Relaxed structures: SrLaAg2Ge2

In SrLaAg2Ge2, every Ge atom was replaced by Si, Ga or Sn. Each began in the structure of SrLaAg2Ge2, and the atoms and the lattice relaxed within its symmetry.

SrLaAg2Ge2 (P-3m1), relaxed in optB86b-vdW (VASP):
{"group": "P-3m1", "cell": {"a": 4.567, "c": 8.065}, "sites": [["Ag", "2d", "1/3", "2/3", 0.2517], ["Ge", "2d", "1/3", "2/3", 0.7234], ["La", "1b", 0, 0, 0.5], ["Sr", "1a", 0, 0, 0]]}

SrLaAg2Ge2 (P-3m1), relaxed in r2SCAN+SOC (our DFT code):
{"group": "P-3m1", "cell": {"a": 4.492, "c": 8.581}, "sites": [["Ag", "2d", "1/3", "2/3", 0.2509], ["Ge", "2d", "1/3", "2/3", 0.7316], ["La", "1b", 0, 0, 0.5], ["Sr", "1a", 0, 0, 0]]}

SrLaAg2Ge2 (P-3m1), relaxed in HISS+SOC (our DFT code):
{"group": "P-3m1", "cell": {"a": 4.507, "c": 8.555}, "sites": [["Ag", "2d", "1/3", "2/3", 0.2518], ["Ge", "2d", "1/3", "2/3", 0.7303], ["La", "1b", 0, 0, 0.5], ["Sr", "1a", 0, 0, 0]]}

SrLaAg2Ge2 (P-3m1), relaxed in HSE06 (our DFT code) (doubtful: it relaxed to a cell whose proportions differ from the given one's by over 8%):
{"group": "P-3m1", "cell": {"a": 4.61, "c": 8.107}, "sites": [["Ag", "2d", "1/3", "2/3", 0.2567], ["Ge", "2d", "1/3", "2/3", 0.7202], ["La", "1b", 0, 0, 0.5], ["Sr", "1a", 0, 0, 0]]}

SrLaAg2Ge2 (P-3m1), relaxed in vdW-DF-cx (SIESTA) (doubtful: it relaxed to a cell whose proportions differ from the given one's by over 8%):
{"group": "P-3m1", "cell": {"a": 4.602, "c": 7.93}, "sites": [["Ag", "2d", "1/3", "2/3", 0.2538], ["Ge", "2d", "1/3", "2/3", 0.7223], ["La", "1b", 0, 0, 0.5], ["Sr", "1a", 0, 0, 0]]}

SrLaAg2Si2 (P-3m1), relaxed in PBEsol (our DFT code):
{"group": "P-3m1", "cell": {"a": 4.368, "c": 8.537}, "sites": [["Ag", "2d", "1/3", "2/3", 0.2523], ["La", "1b", 0, 0, 0.5], ["Si", "2d", "1/3", "2/3", 0.7318], ["Sr", "1a", 0, 0, 0]]}

SrLaAg2Si2 (P-3m1), relaxed in r2SCAN+SOC (our DFT code):
{"group": "P-3m1", "cell": {"a": 4.398, "c": 8.744}, "sites": [["Ag", "2d", "1/3", "2/3", 0.2521], ["La", "1b", 0, 0, 0.5], ["Si", "2d", "1/3", "2/3", 0.7345], ["Sr", "1a", 0, 0, 0]]}

SrLaAg2Si2 (P-3m1), relaxed in HISS+SOC (our DFT code):
{"group": "P-3m1", "cell": {"a": 4.416, "c": 8.686}, "sites": [["Ag", "2d", "1/3", "2/3", 0.2525], ["La", "1b", 0, 0, 0.5], ["Si", "2d", "1/3", "2/3", 0.7323], ["Sr", "1a", 0, 0, 0]]}

SrLaAg2Si2 (P-3m1), relaxed in HSE06 (our DFT code):
{"group": "P-3m1", "cell": {"a": 4.421, "c": 8.674}, "sites": [["Ag", "2d", "1/3", "2/3", 0.2527], ["La", "1b", 0, 0, 0.5], ["Si", "2d", "1/3", "2/3", 0.7316], ["Sr", "1a", 0, 0, 0]]}

SrLaAg2Si2 (P-3m1), relaxed in vdW-DF-cx (SIESTA):
{"group": "P-3m1", "cell": {"a": 4.451, "c": 8.323}, "sites": [["Ag", "2d", "1/3", "2/3", 0.2501], ["La", "1b", 0, 0, 0.5], ["Si", "2d", "1/3", "2/3", 0.7295], ["Sr", "1a", 0, 0, 0]]}

SrLaAg2Ga2 (P-3m1), relaxed in PBEsol (our DFT code):
{"group": "P-3m1", "cell": {"a": 4.691, "c": 7.556}, "sites": [["Ag", "2d", "1/3", "2/3", 0.2741], ["Ga", "2d", "1/3", "2/3", 0.7161], ["La", "1b", 0, 0, 0.5], ["Sr", "1a", 0, 0, 0]]}

SrLaAg2Ga2 (P-3m1), relaxed in r2SCAN+SOC (our DFT code):
{"group": "P-3m1", "cell": {"a": 4.692, "c": 7.902}, "sites": [["Ag", "2d", "1/3", "2/3", 0.2685], ["Ga", "2d", "1/3", "2/3", 0.7223], ["La", "1b", 0, 0, 0.5], ["Sr", "1a", 0, 0, 0]]}

SrLaAg2Ga2 (P-3m1), relaxed in HISS+SOC (our DFT code):
{"group": "P-3m1", "cell": {"a": 4.775, "c": 7.742}, "sites": [["Ag", "2d", "1/3", "2/3", 0.2766], ["Ga", "2d", "1/3", "2/3", 0.712], ["La", "1b", 0, 0, 0.5], ["Sr", "1a", 0, 0, 0]]}

SrLaAg2Ga2 (P-3m1), relaxed in HSE06 (our DFT code):
{"group": "P-3m1", "cell": {"a": 4.77, "c": 7.777}, "sites": [["Ag", "2d", "1/3", "2/3", 0.2765], ["Ga", "2d", "1/3", "2/3", 0.7112], ["La", "1b", 0, 0, 0.5], ["Sr", "1a", 0, 0, 0]]}

SrLaAg2Ga2 (P-3m1), relaxed in vdW-DF-cx (SIESTA):
{"group": "P-3m1", "cell": {"a": 4.737, "c": 7.522}, "sites": [["Ag", "2d", "1/3", "2/3", 0.2709], ["Ga", "2d", "1/3", "2/3", 0.7179], ["La", "1b", 0, 0, 0.5], ["Sr", "1a", 0, 0, 0]]}

SrLaAg2Sn2 (P-3m1), unstable to distortion according to a learned potential, relaxed in PBEsol (our DFT code):
{"group": "P-3m1", "cell": {"a": 4.821, "c": 7.903}, "sites": [["Ag", "2d", "1/3", "2/3", 0.2697], ["La", "1b", 0, 0, 0.5], ["Sn", "2d", "1/3", "2/3", 0.7223], ["Sr", "1a", 0, 0, 0]]}

SrLaAg2Sn2 (P-3m1), unstable to distortion according to a learned potential, relaxed in optB86b-vdW (VASP):
{"group": "P-3m1", "cell": {"a": 4.852, "c": 7.936}, "sites": [["Ag", "2d", "1/3", "2/3", 0.2639], ["La", "1b", 0, 0, 0.5], ["Sn", "2d", "1/3", "2/3", 0.7252], ["Sr", "1a", 0, 0, 0]]}

SrLaAg2Sn2 (P-3m1), unstable to distortion according to a learned potential, relaxed in r2SCAN+SOC (our DFT code):
{"group": "P-3m1", "cell": {"a": 4.831, "c": 8.239}, "sites": [["Ag", "2d", "1/3", "2/3", 0.2605], ["La", "1b", 0, 0, 0.5], ["Sn", "2d", "1/3", "2/3", 0.7274], ["Sr", "1a", 0, 0, 0]]}

SrLaAg2Sn2 (P-3m1), unstable to distortion according to a learned potential, relaxed in HISS+SOC (our DFT code):
{"group": "P-3m1", "cell": {"a": 4.859, "c": 8.181}, "sites": [["Ag", "2d", "1/3", "2/3", 0.2666], ["La", "1b", 0, 0, 0.5], ["Sn", "2d", "1/3", "2/3", 0.7232], ["Sr", "1a", 0, 0, 0]]}

SrLaAg2Sn2 (P-3m1), unstable to distortion according to a learned potential, relaxed in HSE06 (our DFT code):
{"group": "P-3m1", "cell": {"a": 4.869, "c": 8.152}, "sites": [["Ag", "2d", "1/3", "2/3", 0.2673], ["La", "1b", 0, 0, 0.5], ["Sn", "2d", "1/3", "2/3", 0.7221], ["Sr", "1a", 0, 0, 0]]}

SrLaAg2Sn2 (P-3m1), unstable to distortion according to a learned potential, relaxed in vdW-DF-cx (SIESTA):
{"group": "P-3m1", "cell": {"a": 4.865, "c": 7.86}, "sites": [["Ag", "2d", "1/3", "2/3", 0.2652], ["La", "1b", 0, 0, 0.5], ["Sn", "2d", "1/3", "2/3", 0.7252], ["Sr", "1a", 0, 0, 0]]}

SrLaAg2Sn2 (P-3m1), held on the lattice of SrLaAg2Ge2, relaxed in r2SCAN (our DFT code):
{"group": "P-3m1", "cell": {"a": 4.498, "c": 8.557}, "sites": [["Ag", "2d", "1/3", "2/3", 0.2418], ["La", "1b", 0, 0, 0.5], ["Sn", "2d", "1/3", "2/3", 0.7362], ["Sr", "1a", 0, 0, 0]]}

SrLaAg2Sn2 (P-3m1), held on the lattice of SrLaAg2Ge2, relaxed in PBEsol (our DFT code):
{"group": "P-3m1", "cell": {"a": 4.531, "c": 8.037}, "sites": [["Ag", "2d", "1/3", "2/3", 0.2428], ["La", "1b", 0, 0, 0.5], ["Sn", "2d", "1/3", "2/3", 0.7325], ["Sr", "1a", 0, 0, 0]]}

SrLaAg2Sn2 (P-3m1), held on the lattice of SrLaAg2Ge2, relaxed in r2SCAN+SOC (our DFT code):
{"group": "P-3m1", "cell": {"a": 4.492, "c": 8.58}, "sites": [["Ag", "2d", "1/3", "2/3", 0.2422], ["La", "1b", 0, 0, 0.5], ["Sn", "2d", "1/3", "2/3", 0.7365], ["Sr", "1a", 0, 0, 0]]}

SrLaAg2Sn2 (P-3m1), held on the lattice of SrLaAg2Ge2, relaxed in HISS+SOC (our DFT code):
{"group": "P-3m1", "cell": {"a": 4.507, "c": 8.555}, "sites": [["Ag", "2d", "1/3", "2/3", 0.2438], ["La", "1b", 0, 0, 0.5], ["Sn", "2d", "1/3", "2/3", 0.7356], ["Sr", "1a", 0, 0, 0]]}

SrLaAg2Sn2 (P-3m1), held on the lattice of SrLaAg2Ge2, relaxed in HSE06 (our DFT code) (doubtful: it relaxed to a cell whose proportions differ from the given one's by over 8%):
{"group": "P-3m1", "cell": {"a": 4.611, "c": 8.106}, "sites": [["Ag", "2d", "1/3", "2/3", 0.2449], ["La", "1b", 0, 0, 0.5], ["Sn", "2d", "1/3", "2/3", 0.7314], ["Sr", "1a", 0, 0, 0]]}

SrLaAg2Sn2 (P-3m1), held on the lattice of SrLaAg2Ge2, relaxed in vdW-DF-cx (SIESTA) (doubtful: it relaxed to a cell whose proportions differ from the given one's by over 8%):
{"group": "P-3m1", "cell": {"a": 4.602, "c": 7.928}, "sites": [["Ag", "2d", "1/3", "2/3", 0.2418], ["La", "1b", 0, 0, 0.5], ["Sn", "2d", "1/3", "2/3", 0.7328], ["Sr", "1a", 0, 0, 0]]}
